Relaxed structures: P2/c MgWO4(010) on P41212 TeO2(101)

2 cells of MgWO4(010) on 1 of TeO2(101), with [001] along [010]; the film is strained by −2.6% and −3.8% in the plane and +3.3% along its normal. The learned potential PET-MAD placed the film on the substrate, for up to three pairs of terminations. DFT then relaxed up to 6 Å on each side of the interface, with the rest of the substrate held and the rest of the film rigid, and the same atoms of each slab alone.

The strained slab of P2/c MgWO4(010) alone (16 Mg, 64 O and 16 W atoms), relaxed in r2SCAN+rVV10:
96
Lattice="4.7759 0 0 0 8.9761 0 0 0 35.84" pbc="T T F"
O 0.905 1.077 6.922
O 3.961 3.392 6.922
O 0.906 5.565 6.922
O 3.961 7.88 6.922
Mg 2.433 2.235 7.405
Mg 2.433 6.723 7.405
W 0.045 4.479 8.036
W 0.046 8.967 8.036
O 3.342 1.015 8.57
O 1.525 3.454 8.571
O 3.342 5.503 8.57
O 1.525 7.942 8.571
O 0.931 1.004 9.749
O 3.936 3.465 9.749
O 0.931 5.492 9.749
O 3.936 7.953 9.749
W 2.434 4.479 10.232
W 2.434 8.967 10.231
Mg 0.047 2.235 11.091
Mg 0.047 6.723 11.091
O 3.169 1.144 11.374
O 1.7 3.326 11.375
O 3.169 5.632 11.374
O 1.7 7.814 11.375
O 0.766 1.136 12.787
O 4.106 3.332 12.786
O 0.766 5.624 12.787
O 4.106 7.82 12.786
Mg 2.434 2.238 13.05
Mg 2.434 6.726 13.05
W 0.046 4.48 13.95
W 0.046 8.968 13.95
O 3.297 1.007 14.395
O 1.571 3.466 14.4
O 3.297 5.495 14.395
O 1.571 7.954 14.4
O 0.909 1.007 15.606
O 3.96 3.467 15.606
O 0.909 5.495 15.606
O 3.96 7.955 15.606
W 2.433 4.479 16.053
W 2.433 8.967 16.053
Mg 0.046 2.236 16.954
Mg 0.046 6.724 16.954
O 3.152 1.138 17.216
O 1.719 3.332 17.217
O 3.152 5.626 17.216
O 1.719 7.82 17.217
O 0.766 1.136 18.625
O 4.106 3.332 18.624
O 0.766 5.624 18.625
O 4.106 7.82 18.624
Mg 2.434 2.238 18.888
Mg 2.434 6.726 18.888
W 0.046 4.48 19.788
W 0.046 8.968 19.788
O 3.297 1.007 20.233
O 1.571 3.466 20.238
O 3.297 5.495 20.233
O 1.571 7.954 20.238
O 0.909 1.007 21.444
O 3.96 3.467 21.444
O 0.909 5.495 21.444
O 3.96 7.955 21.444
W 2.433 4.479 21.891
W 2.433 8.967 21.891
Mg 0.046 2.236 22.792
Mg 0.046 6.724 22.792
O 3.152 1.138 23.054
O 1.719 3.332 23.055
O 3.152 5.626 23.054
O 1.719 7.82 23.055
O 0.784 1.142 24.457
O 4.087 3.326 24.456
O 0.784 5.63 24.457
O 4.087 7.814 24.456
Mg 2.434 2.237 24.746
Mg 2.434 6.725 24.746
W 0.046 4.479 25.598
W 0.046 8.967 25.598
O 3.327 1.007 26.088
O 1.537 3.46 26.092
O 3.327 5.495 26.088
O 1.537 7.948 26.092
O 0.958 1.011 27.264
O 3.906 3.458 27.264
O 0.958 5.499 27.264
O 3.906 7.947 27.264
W 2.433 4.48 27.81
W 2.433 8.968 27.81
Mg 0.046 2.236 28.416
Mg 0.046 6.724 28.416
O 3.304 1.074 28.92
O 1.566 3.398 28.922
O 3.304 5.562 28.92
O 1.566 7.886 28.922
